Relaxed structures from a DFT study of an O vacancy holding one H in amorphous In-Ga-Zn oxide (In:Ga:Zn = 4:2:3)

They can include metastable forms and reference structures, such as a clean host or a free molecule. Learned potentials proposed many of the starting structures, and made any amorphous part.

A periodic cell (Ga16HIn32O95Zn24, charge -1), relaxed in r2SCAN:
168
Lattice="12.8314 0 0 0 12.8314 0 0 0 12.8314" pbc="T T T"
O 4.817 2.605 0.204
O 12.756 4.464 0.224
Zn 7.272 9.425 0.209
O 10.228 5.156 0.343
O 0.721 12.308 0.26
In 6.78 1.709 0.382
O 5.431 10.265 0.363
O 9.561 12.602 0.421
Zn 0.584 1.462 0.512
O 2.194 9.265 0.531
O 5.991 5.569 0.628
Zn 8.837 6.349 0.702
Zn 4.102 8.852 0.654
O 8.582 2.796 0.839
In 1.863 4.368 1.03
O 2.19 6.489 0.992
O 2.05 2.287 1.144
O 7.876 7.873 1.161
In 3.723 0.998 1.259
O 12 7.234 1.337
O 5.797 0.343 1.524
In 10.288 1.658 1.49
Zn 5.248 4.059 1.544
In 1.664 10.945 1.615
Zn 11.398 9.102 1.651
O 7.695 10.622 1.789
In 11.455 5.109 2.087
Zn 6.598 6.733 2.207
O 4.879 7.791 2.225
O 3.536 11.712 2.207
In 5.712 11.228 2.304
O 8.207 5.255 2.387
Zn 3.639 6.354 2.37
In 9.378 11.644 2.353
O 11.231 12.737 2.357
O 6.417 2.897 2.539
O 3.582 4.445 2.476
In 0.947 7.427 2.538
O 0.347 9.501 2.594
O 11.162 3.138 2.705
Ga 8.157 3.402 2.807
O 0.613 5.241 2.933
Zn 8.077 8.952 2.909
O 10.036 9.667 2.958
O 8.938 1.628 3.294
O 3.848 1.439 3.372
O 1.133 11.948 3.472
Zn 5.819 1.384 3.635
O 10.699 6.228 3.783
O 6.129 9.71 3.789
Ga 12.292 12.617 3.795
O 2.669 7.357 3.88
Zn 3.447 3.208 4.019
O 7.716 7.345 3.951
Ga 8.908 5.922 4.09
In 4.463 8.514 4.2
O 8.624 11.826 4.341
O 5.547 12.345 4.25
In 3.331 12.356 4.262
O 1.573 2.827 4.406
O 8.844 4.042 4.523
Ga 0.665 4.395 4.545
In 0.592 10.061 4.622
In 10.602 2.703 4.692
O 0.146 7.864 4.785
O 3.008 10.168 4.765
Zn 9.989 10.121 4.938
Ga 8.377 0.727 5.041
O 12.276 1.16 5.018
O 11.609 11.303 4.967
O 6.987 2.033 5.264
O 5.419 7.012 5.277
In 6.794 10.972 5.377
O 11.938 4.078 5.499
Ga 1.135 1.594 5.681
In 11.248 6.944 5.713
O 4.145 3.63 5.777
O 2.144 0.106 5.887
O 1.546 5.228 5.946
Zn 5.086 5.273 5.865
In 1.794 7.244 5.919
O 9.836 1.256 6.038
O 8.284 9.508 6.027
O 9.121 6.522 6.077
Zn 7.862 3.639 6.181
In 7.23 7.559 6.182
Zn 11.203 12.72 6.428
O 11.036 8.955 6.492
Ga 3.381 9.999 6.594
O 5.215 10.401 6.609
O 7.445 12.67 6.623
O 0.982 10.258 6.655
O 3.424 8.166 6.765
Zn 6.093 1.45 6.856
O 6.775 5.038 6.921
O 1.109 2.464 7.332
In 2.719 4.049 7.295
O 4.518 0.544 7.359
O 9.448 3.698 7.38
In 12.321 3.977 7.573
O 11.491 5.923 7.606
Ga 12.55 9.292 7.598
Zn 9.51 9.528 7.601
Zn 1.62 12.01 7.554
O 0.698 7.76 7.743
O 4.194 5.568 7.775
Zn 9.451 5.578 7.806
O 10.085 11.577 7.809
O 12.558 12.704 7.902
Ga 8.401 12.234 8.141
Ga 4.354 7.359 8.214
O 6.137 7.911 8.16
O 3.112 10.844 8.206
In 5.188 11.573 8.361
O 6.584 2.497 8.533
In 5.766 4.408 8.674
O 1.257 4.764 8.736
O 7.186 11.086 8.836
Ga 3.789 1.29 8.875
O 11.66 2.453 8.865
In 9.562 2.482 8.971
Ga 0.348 1.329 9.132
O 3.68 3.111 9.095
O 2.137 0.482 9.198
In 0.164 6.497 9.238
O 8.993 8.75 9.23
O 11.845 9.858 9.198
Ga 11.518 11.691 9.211
O 8.473 0.775 9.394
O 3.206 7.654 9.627
In 6.918 9.197 9.795
Zn 3.139 9.566 9.821
O 5.113 0.45 9.93
In 8.89 6.657 10.01
Ga 6.787 1.398 10.118
Zn 2.063 3.757 10.234
O 5.016 10.287 10.173
O 11.848 5.241 10.431
O 12.577 12.724 10.457
O 5.451 5.125 10.576
O 0.849 2.358 10.703
O 1.694 10.366 10.728
O 10.266 11.587 10.674
O 9.883 3.101 10.93
In 10.171 9.471 10.936
O 7.176 7.463 11.036
In 1.766 12.352 11.127
O 0.66 7.414 11.201
O 7.098 2.779 11.354
In 11.927 3.338 11.367
O 10.191 7.497 11.492
O 8.123 10.095 11.491
Zn 4.601 3.815 11.63
In 2.654 6.806 11.635
Zn 8.552 11.994 11.628
O 6.922 0.142 11.696
In 5.182 11.75 11.696
O 2.786 4.671 11.78
Ga 5.881 6.454 11.83
H 8.076 5.252 11.876
Ga 8.62 3.791 12.042
Zn 0.698 9.304 11.965
O 4.472 7.588 12.086
In 11.824 6.371 12.215
O 3.453 12.74 12.264
In 11.515 12.194 12.357
O 11.684 9.965 12.62
O 11.659 1.597 12.722

A periodic cell (Ga16HIn32O95Zn24, charge -1), relaxed in HSE06:
168
Lattice="12.8314 0 0 0 12.8314 0 0 0 12.8314" pbc="T T T"
O 4.832 2.621 0.181
Zn 7.287 9.425 0.216
O 12.755 4.469 0.269
O 0.723 12.291 0.267
In 6.777 1.711 0.366
O 10.244 5.184 0.356
O 5.439 10.273 0.358
O 9.586 12.585 0.434
O 2.212 9.306 0.488
Zn 0.593 1.422 0.573
O 6.101 5.587 0.636
Zn 4.109 8.856 0.634
Zn 8.729 6.232 0.733
O 8.586 2.769 0.816
In 1.866 4.373 1.026
O 2.158 6.493 1.003
O 2.067 2.296 1.121
In 3.737 1.013 1.245
O 7.897 7.868 1.161
O 11.999 7.237 1.352
O 5.789 0.339 1.492
In 10.282 1.653 1.503
Zn 5.28 4.083 1.51
Zn 11.425 9.113 1.643
In 1.677 10.934 1.618
O 7.699 10.626 1.801
In 11.438 5.118 2.102
Zn 6.582 6.799 2.229
O 4.85 7.794 2.233
O 3.534 11.715 2.205
In 5.716 11.233 2.294
O 3.602 4.456 2.437
O 8.236 5.217 2.422
Zn 3.596 6.368 2.379
In 9.379 11.645 2.358
O 11.213 12.752 2.394
O 6.424 2.894 2.516
In 0.922 7.402 2.575
O 0.383 9.479 2.604
O 11.121 3.15 2.711
Ga 8.159 3.379 2.83
Zn 8.128 8.941 2.889
O 0.592 5.246 2.951
O 10.055 9.685 2.953
O 8.921 1.621 3.283
O 3.848 1.439 3.355
O 1.123 11.927 3.462
Zn 5.815 1.389 3.622
O 10.698 6.213 3.82
O 6.101 9.721 3.784
Ga 12.295 12.609 3.81
O 7.722 7.338 3.938
O 2.654 7.364 3.902
Zn 3.446 3.219 3.99
Ga 8.907 5.906 4.114
In 4.451 8.52 4.195
O 5.543 12.345 4.23
In 3.338 12.354 4.244
O 8.616 11.827 4.332
O 1.573 2.837 4.374
O 8.841 4.025 4.551
Ga 0.667 4.398 4.555
In 0.603 10.059 4.622
In 10.606 2.704 4.693
O 0.137 7.867 4.813
O 3.019 10.168 4.773
Zn 9.994 10.137 4.936
Ga 8.375 0.723 5.034
O 12.298 1.155 5.022
O 11.622 11.297 4.978
O 6.975 2.011 5.258
O 5.425 7.051 5.29
In 6.783 10.976 5.359
O 11.952 4.043 5.504
Ga 1.161 1.608 5.659
O 4.123 3.68 5.748
In 11.234 6.949 5.733
O 2.154 0.107 5.857
Zn 5.095 5.304 5.886
In 1.775 7.25 5.945
O 9.846 1.252 6.002
O 1.54 5.24 5.951
O 8.275 9.521 6.016
O 9.099 6.532 6.082
Zn 7.843 3.615 6.194
In 7.231 7.594 6.173
Zn 11.221 12.735 6.437
O 11.025 8.95 6.496
Ga 3.405 9.994 6.592
O 0.974 10.246 6.649
O 5.226 10.417 6.614
O 7.447 12.662 6.609
O 3.402 8.165 6.789
Zn 6.083 1.427 6.857
O 6.762 5.021 6.935
O 1.168 2.49 7.293
In 2.733 4.063 7.289
O 4.503 0.536 7.382
O 9.384 3.675 7.422
Zn 1.628 12.015 7.534
In 12.373 3.972 7.554
O 11.485 5.891 7.595
Ga 12.543 9.293 7.593
Zn 9.507 9.547 7.596
O 4.202 5.568 7.799
Zn 9.436 5.557 7.801
O 0.665 7.75 7.765
O 10.079 11.595 7.813
O 12.569 12.69 7.917
Ga 8.392 12.24 8.134
Ga 4.359 7.364 8.222
O 6.135 7.93 8.153
O 3.116 10.848 8.19
In 5.18 11.576 8.368
O 6.508 2.483 8.533
In 5.776 4.411 8.682
O 1.253 4.789 8.714
O 11.676 2.417 8.758
O 7.175 11.104 8.839
Ga 3.785 1.296 8.893
In 9.616 2.466 8.984
O 3.655 3.113 9.121
O 2.129 0.495 9.222
Ga 0.334 1.312 9.161
In 0.126 6.486 9.248
O 8.973 8.774 9.222
O 11.829 9.866 9.183
Ga 11.518 11.691 9.213
O 8.464 0.801 9.357
O 3.242 7.668 9.652
In 6.915 9.21 9.788
Zn 3.136 9.579 9.812
O 5.106 0.448 9.94
In 8.888 6.687 9.998
Ga 6.783 1.389 10.1
Zn 2.019 3.769 10.212
O 5.02 10.303 10.179
O 11.886 5.225 10.476
O 12.576 12.722 10.47
O 5.478 5.098 10.588
O 0.8 2.383 10.693
O 1.677 10.377 10.698
O 10.272 11.595 10.678
O 9.934 3.071 10.935
In 10.167 9.488 10.918
O 7.165 7.468 11.021
In 1.768 12.341 11.134
O 0.663 7.406 11.203
O 7.126 2.754 11.333
O 10.255 7.519 11.401
In 11.939 3.354 11.455
O 8.132 10.089 11.492
Zn 4.538 3.795 11.582
In 2.639 6.806 11.638
O 6.923 0.138 11.689
In 5.184 11.76 11.699
Zn 8.552 11.984 11.656
O 2.756 4.679 11.768
H 8.119 5.222 11.844
Ga 5.895 6.438 11.827
Zn 0.7 9.307 11.946
Ga 8.63 3.739 12.009
O 4.461 7.521 12.129
In 11.81 6.388 12.233
O 3.452 12.741 12.262
In 11.52 12.192 12.356
O 11.688 9.98 12.617
O 11.672 1.589 12.768

A periodic cell (Ga16HIn32O95Zn24, charge +1), relaxed in r2SCAN:
168
Lattice="12.8314 0 0 0 12.8314 0 0 0 12.8314" pbc="T T T"
Zn 0.62 1.579 0.135
O 4.893 2.697 0.121
In 6.86 1.791 0.199
O 12.46 4.508 0.334
Zn 7.248 9.657 0.251
O 5.411 10.389 0.347
O 0.728 12.364 0.25
O 2.217 9.392 0.443
Zn 8.997 6.975 0.52
O 9.583 12.602 0.492
Zn 4.105 8.947 0.603
O 6.271 5.549 0.763
O 2.031 2.335 1.008
H 9.089 4.556 1.035
O 2.031 6.517 1.004
In 1.781 4.387 1.073
In 3.754 1.098 1.206
O 8.511 2.722 1.187
O 7.741 8.101 1.225
O 9.554 5.357 1.346
Zn 5.265 4.079 1.513
O 11.894 7.203 1.506
O 5.878 0.548 1.578
In 10.336 1.673 1.585
In 1.653 10.992 1.626
Zn 11.407 9.152 1.731
O 7.683 10.806 1.826
Zn 6.487 6.894 2.163
O 4.753 7.853 2.198
O 3.542 11.764 2.177
In 11.432 5.067 2.325
In 5.705 11.353 2.285
Zn 3.558 6.377 2.351
O 11.244 12.748 2.434
O 3.566 4.468 2.454
In 9.393 11.685 2.48
O 0.375 9.497 2.621
In 0.886 7.409 2.679
O 6.238 3.134 2.901
O 11.138 3.088 2.897
Ga 8.031 2.989 3
O 0.639 5.206 2.996
Zn 8.019 9.011 2.981
O 9.99 9.651 3.014
O 3.81 1.435 3.348
O 1.14 11.952 3.488
Zn 5.774 1.341 3.606
O 9.01 1.5 3.669
O 7.675 7.122 3.745
O 6.173 9.673 3.727
O 2.663 7.316 3.932
Ga 12.322 12.658 3.867
Zn 3.528 3.219 4.018
O 10.765 6.263 3.964
O 8.715 4.187 4.237
In 4.433 8.559 4.174
In 3.301 12.359 4.246
Ga 8.992 6.019 4.284
O 5.519 12.302 4.255
O 1.652 2.783 4.399
O 8.688 11.715 4.506
Ga 0.767 4.343 4.6
In 0.648 10.07 4.668
O 0.182 7.864 4.84
O 2.993 10.137 4.798
In 10.557 2.668 4.93
Zn 10.009 10.088 5.018
O 11.668 11.27 4.992
O 12.27 1.164 5.145
Ga 8.323 0.589 5.32
O 6.965 1.958 5.332
O 5.343 7.065 5.286
In 6.784 10.862 5.37
O 12.014 4.078 5.511
Ga 1.198 1.589 5.71
Zn 5.04 5.288 5.835
O 2.088 0.024 5.884
O 4.279 3.51 5.87
Zn 7.709 3.666 5.939
In 11.346 6.968 5.882
O 1.653 5.152 6.046
In 1.827 7.191 5.963
O 9.146 6.596 6.122
O 8.222 9.341 6.093
In 7.132 7.471 6.283
O 9.829 1.033 6.374
Zn 11.27 12.54 6.502
O 11.027 8.97 6.562
Ga 3.354 9.96 6.645
O 5.205 10.277 6.597
Zn 5.574 1.962 6.69
O 6.838 5.197 6.679
O 1.029 10.191 6.736
O 7.328 12.473 6.681
O 9.492 3.534 6.827
O 3.365 8.134 6.922
O 1.332 2.5 7.324
O 4.404 0.624 7.358
In 2.865 4.016 7.489
In 12.548 3.974 7.524
Zn 9.446 5.319 7.584
Zn 1.647 11.998 7.609
O 11.391 5.787 7.715
O 0.521 7.633 7.696
Zn 9.441 9.348 7.69
Ga 12.555 9.285 7.672
O 4.322 5.505 7.838
O 10.083 11.375 7.893
O 12.564 12.577 7.989
Ga 8.395 12.064 8.129
O 3.19 10.902 8.22
In 5.29 11.606 8.239
Ga 4.325 7.303 8.315
O 6.155 7.71 8.311
In 9.686 2.191 8.397
O 6.396 2.68 8.398
O 11.761 2.378 8.611
In 6.211 4.76 8.703
O 7.232 10.845 8.792
O 1.229 4.799 8.858
Ga 3.734 1.259 8.951
O 8.31 5.033 9.148
O 8.383 0.757 9.17
O 2.069 0.487 9.297
Ga 0.274 1.237 9.259
In 0.035 6.478 9.305
O 11.859 9.76 9.32
Ga 11.513 11.601 9.288
O 3.556 3.032 9.43
O 9.135 8.419 9.365
O 3.211 7.663 9.718
O 5.185 0.398 9.823
Zn 3.212 9.604 9.821
Ga 6.779 1.477 9.857
In 6.917 9.084 9.891
O 5.063 10.268 10.173
O 9.833 2.885 10.448
Zn 1.89 3.717 10.365
In 9.012 6.566 10.439
O 12.559 12.683 10.53
O 5.452 5.163 10.625
O 11.552 5.42 10.597
O 1.654 10.329 10.605
O 10.262 11.578 10.732
O 0.608 2.39 10.832
Ga 8.497 4.024 11.016
In 10.21 9.468 11.017
O 7.077 2.817 11.137
O 0.68 7.416 11.201
O 7.233 7.424 11.217
In 1.792 12.255 11.172
In 11.635 3.379 11.35
Zn 4.462 3.693 11.355
O 8.168 10.079 11.486
O 6.968 0.191 11.631
In 2.694 6.79 11.647
In 5.221 11.813 11.604
Zn 8.568 12.014 11.683
O 2.686 4.675 11.839
O 10.223 7.54 11.933
Zn 0.719 9.346 11.943
Ga 5.921 6.369 11.955
O 3.504 0 12.197
O 4.503 7.487 12.238
In 12.055 6.466 12.391
In 11.502 12.222 12.431
O 11.565 1.672 12.729
O 11.714 9.961 12.664

A periodic cell (Ga16HIn32O95Zn24, charge +1), relaxed in HSE06:
168
Lattice="12.8314 0 0 0 12.8314 0 0 0 12.8314" pbc="T T T"
O 4.905 2.701 0.105
Zn 0.62 1.557 0.158
In 6.864 1.799 0.195
Zn 7.243 9.642 0.247
O 5.41 10.394 0.34
O 0.723 12.35 0.255
O 12.462 4.505 0.363
O 2.208 9.41 0.449
Zn 9.047 6.948 0.543
O 9.611 12.579 0.503
Zn 4.096 8.955 0.598
O 6.254 5.559 0.75
O 2.041 2.343 0.993
H 9.118 4.524 1.039
O 1.999 6.508 1.01
In 1.781 4.387 1.07
In 3.762 1.109 1.194
O 8.524 2.693 1.192
O 7.778 8.09 1.208
O 9.576 5.321 1.355
O 5.864 0.54 1.546
Zn 5.267 4.08 1.507
O 11.885 7.192 1.499
In 10.344 1.659 1.6
In 1.655 10.987 1.636
Zn 11.419 9.147 1.733
O 7.676 10.806 1.821
Zn 6.495 6.906 2.14
O 4.755 7.855 2.201
O 3.537 11.755 2.181
In 11.439 5.051 2.341
Zn 3.534 6.394 2.335
In 5.705 11.355 2.274
O 3.568 4.479 2.439
In 9.389 11.668 2.476
O 11.222 12.749 2.469
O 0.385 9.475 2.634
In 0.87 7.392 2.691
O 6.258 3.112 2.87
O 11.125 3.08 2.908
Ga 8.046 2.991 3.001
O 0.629 5.208 3.013
Zn 8.013 9.009 2.97
O 9.989 9.655 3.01
O 3.81 1.43 3.33
O 1.128 11.924 3.491
Zn 5.773 1.336 3.59
O 9.013 1.514 3.686
O 7.687 7.121 3.724
O 6.165 9.684 3.728
O 2.654 7.333 3.931
Ga 12.318 12.636 3.88
Zn 3.524 3.217 4.002
O 10.765 6.239 3.983
O 8.701 4.197 4.236
In 4.439 8.554 4.162
O 5.514 12.298 4.236
In 3.308 12.353 4.229
Ga 8.987 6.021 4.293
O 1.652 2.79 4.383
O 8.679 11.721 4.488
Ga 0.774 4.346 4.612
In 0.65 10.057 4.669
O 3.01 10.129 4.801
In 10.573 2.649 4.935
O 0.177 7.854 4.857
Zn 9.999 10.095 5.015
O 11.67 11.256 5.004
O 12.289 1.147 5.146
Ga 8.329 0.595 5.315
O 6.961 1.958 5.336
O 5.358 7.089 5.294
In 6.781 10.871 5.363
O 12.033 4.038 5.522
Ga 1.214 1.593 5.693
Zn 5.051 5.304 5.847
O 2.112 0.033 5.863
O 4.276 3.526 5.861
Zn 7.72 3.667 5.938
In 11.337 6.964 5.885
O 1.675 5.171 6.03
In 1.823 7.202 5.966
O 9.136 6.601 6.125
O 8.213 9.348 6.1
In 7.132 7.484 6.3
O 9.841 1.037 6.361
Zn 11.28 12.54 6.514
O 11.022 8.95 6.569
Ga 3.388 9.956 6.636
O 5.22 10.313 6.609
Zn 5.567 1.971 6.695
O 6.839 5.198 6.685
O 1.011 10.181 6.723
O 7.348 12.472 6.661
O 9.493 3.528 6.839
O 3.36 8.135 6.924
O 1.36 2.52 7.288
O 4.409 0.629 7.387
In 2.87 4.028 7.473
In 12.56 3.954 7.526
Zn 9.455 5.319 7.588
Zn 1.646 11.991 7.584
O 11.409 5.772 7.697
O 0.53 7.63 7.717
Ga 12.551 9.271 7.668
Zn 9.447 9.353 7.695
O 4.329 5.509 7.845
O 10.071 11.382 7.904
O 12.567 12.552 8.007
Ga 8.389 12.085 8.123
O 3.184 10.897 8.2
Ga 4.329 7.306 8.311
O 6.147 7.752 8.296
In 5.269 11.627 8.252
In 9.712 2.196 8.398
O 6.373 2.69 8.411
O 11.781 2.34 8.572
In 6.212 4.755 8.7
O 1.236 4.796 8.83
O 7.207 10.905 8.812
Ga 3.729 1.267 8.97
O 8.385 0.789 9.145
O 8.296 5.072 9.142
O 2.066 0.49 9.313
Ga 0.264 1.21 9.284
In 0.041 6.459 9.298
O 11.842 9.747 9.309
Ga 11.51 11.581 9.294
O 3.54 3.038 9.427
O 9.097 8.439 9.377
O 3.239 7.669 9.728
O 5.186 0.427 9.845
Zn 3.205 9.61 9.812
Ga 6.786 1.494 9.86
In 6.894 9.136 9.872
O 5.049 10.308 10.177
Zn 1.867 3.711 10.346
O 9.87 2.934 10.425
In 8.886 6.615 10.469
O 12.559 12.663 10.542
O 5.466 5.154 10.623
O 11.663 5.375 10.619
O 1.657 10.335 10.614
O 10.269 11.564 10.739
O 0.591 2.382 10.831
Ga 8.517 4.053 10.994
In 10.195 9.461 11.02
O 7.13 2.812 11.143
O 0.677 7.414 11.202
O 7.133 7.491 11.201
In 1.795 12.247 11.179
Zn 4.439 3.703 11.344
In 11.648 3.374 11.386
O 8.168 10.081 11.486
O 6.975 0.195 11.64
In 2.668 6.78 11.633
In 5.226 11.835 11.615
Zn 8.571 12.006 11.708
O 2.662 4.678 11.825
O 10.223 7.522 11.903
Zn 0.719 9.343 11.943
Ga 5.883 6.375 11.952
O 3.498 12.825 12.205
O 4.448 7.453 12.273
In 12.06 6.453 12.389
In 11.506 12.204 12.426
O 11.565 1.667 12.75
O 11.704 9.957 12.662

A periodic cell (Ga16HIn32O95Zn24, charge +1), relaxed in r2SCAN:
168
Lattice="12.8314 0 0 0 12.8314 0 0 0 12.8314" pbc="T T T"
Zn 0.638 1.509 0.101
O 4.76 2.659 0.113
Zn 7.244 9.584 0.203
O 0.717 12.297 0.202
In 6.755 1.748 0.321
O 12.37 4.493 0.323
O 5.389 10.315 0.335
O 2.193 9.368 0.417
O 9.587 12.539 0.421
Zn 4.06 8.922 0.588
H 7.146 5.189 0.741
O 8.618 2.81 0.776
O 6.238 5.546 0.753
Zn 9.201 6.914 0.783
O 1.9 6.502 0.996
O 1.957 2.311 1.074
In 1.706 4.365 1.071
In 3.666 1.04 1.203
O 7.746 8.03 1.19
O 5.759 0.429 1.522
In 10.315 1.578 1.458
Zn 5.081 3.997 1.516
O 11.774 7.186 1.47
In 1.628 10.962 1.619
Zn 11.377 9.184 1.69
O 7.646 10.755 1.775
O 9.23 5.421 1.968
O 4.688 7.847 2.218
O 3.504 11.745 2.194
In 11.337 5.012 2.264
Zn 3.431 6.414 2.334
Zn 6.434 7.048 2.251
In 5.67 11.282 2.292
O 6.455 3.024 2.444
In 9.332 11.709 2.416
O 11.233 12.699 2.392
O 3.502 4.499 2.453
O 0.334 9.474 2.596
Ga 8.269 3.181 2.676
In 0.751 7.366 2.723
O 10.943 3.037 2.839
Zn 8.02 9.044 2.945
O 0.56 5.153 2.976
O 9.968 9.664 2.977
O 8.743 1.361 3.168
O 3.859 1.487 3.32
Zn 5.834 1.39 3.512
O 1.127 11.937 3.489
O 6.134 9.653 3.743
O 7.674 7.166 3.784
Ga 12.295 12.644 3.834
Ga 9.053 5.963 3.947
O 2.588 7.316 3.933
Zn 3.453 3.223 4.045
O 10.873 6.22 3.974
O 8.731 4.097 4.235
In 4.37 8.559 4.205
O 5.523 12.315 4.231
In 3.321 12.395 4.251
O 1.595 2.791 4.42
O 8.587 11.677 4.418
Ga 0.712 4.356 4.617
In 0.62 10.084 4.656
O 2.976 10.148 4.808
In 10.546 2.695 4.912
O 0.153 7.909 4.859
Ga 8.282 0.615 5.009
Zn 9.971 10.11 4.995
O 11.63 11.267 4.967
O 12.293 1.152 5.099
O 6.925 1.975 5.184
O 5.332 7.061 5.251
In 6.753 10.889 5.388
O 11.978 4.038 5.532
Ga 1.164 1.588 5.73
O 4.121 3.643 5.813
O 2.145 0.075 5.902
O 9.798 1.045 5.93
Zn 7.702 3.649 5.873
Zn 5.007 5.311 5.861
In 11.279 7.003 5.855
O 9.14 6.575 5.965
In 1.787 7.207 5.988
O 1.542 5.18 6.074
In 7.19 7.453 6.119
O 8.229 9.387 6.07
Zn 11.201 12.62 6.436
O 11.002 8.989 6.568
O 5.185 10.316 6.612
O 7.338 12.636 6.628
O 6.833 5.157 6.661
Ga 3.334 9.973 6.654
O 1.003 10.237 6.728
Zn 6.046 1.518 6.857
O 9.452 3.487 6.9
O 3.364 8.137 6.915
O 4.494 0.576 7.388
O 1.193 2.471 7.384
Zn 9.377 5.383 7.446
In 2.817 4.04 7.463
In 12.43 3.957 7.561
Zn 1.617 12.02 7.598
O 11.363 5.82 7.681
O 0.55 7.683 7.737
Ga 12.537 9.307 7.657
Zn 9.42 9.38 7.696
O 10.059 11.474 7.818
O 4.344 5.492 7.873
O 12.512 12.691 7.931
Ga 8.4 12.217 8.093
O 6.191 7.751 8.215
O 3.158 10.889 8.238
Ga 4.378 7.299 8.284
In 5.261 11.557 8.319
O 6.592 2.611 8.479
In 6.282 4.704 8.688
O 7.277 10.926 8.739
In 9.389 2.67 8.799
Ga 3.751 1.25 8.931
O 11.608 2.534 8.882
O 1.192 4.794 8.854
O 8.42 4.983 9.081
O 2.067 0.487 9.239
Ga 0.242 1.292 9.196
Ga 11.461 11.653 9.224
O 8.446 0.822 9.261
In 12.8 6.469 9.261
O 11.818 9.812 9.274
O 3.566 3.028 9.383
O 9.138 8.361 9.351
O 3.337 7.655 9.762
In 6.987 9.085 9.778
Zn 3.216 9.582 9.816
O 5.165 0.419 9.889
Ga 6.803 1.434 10.037
O 5.093 10.262 10.162
Zn 1.903 3.714 10.331
In 8.952 6.372 10.543
O 12.546 12.684 10.465
O 5.439 5.107 10.587
O 11.52 5.4 10.578
O 1.648 10.299 10.579
O 10.242 11.533 10.687
O 0.683 2.344 10.835
O 9.725 2.94 10.845
In 10.18 9.402 10.971
O 7.173 7.408 11.109
In 1.766 12.243 11.096
O 0.653 7.408 11.154
O 6.992 2.821 11.3
In 11.691 3.331 11.282
Zn 4.449 3.632 11.314
O 8.143 10.046 11.439
In 2.635 6.757 11.621
In 5.2 11.789 11.641
Zn 8.558 11.983 11.618
O 6.958 0.168 11.667
Ga 8.488 3.885 11.844
O 2.655 4.653 11.843
Ga 5.858 6.4 11.803
Zn 0.701 9.341 11.918
O 10.143 7.457 11.964
O 3.45 12.771 12.198
In 12.046 6.464 12.357
O 4.429 7.314 12.394
In 11.503 12.17 12.354
O 11.687 9.903 12.607
O 11.601 1.601 12.667
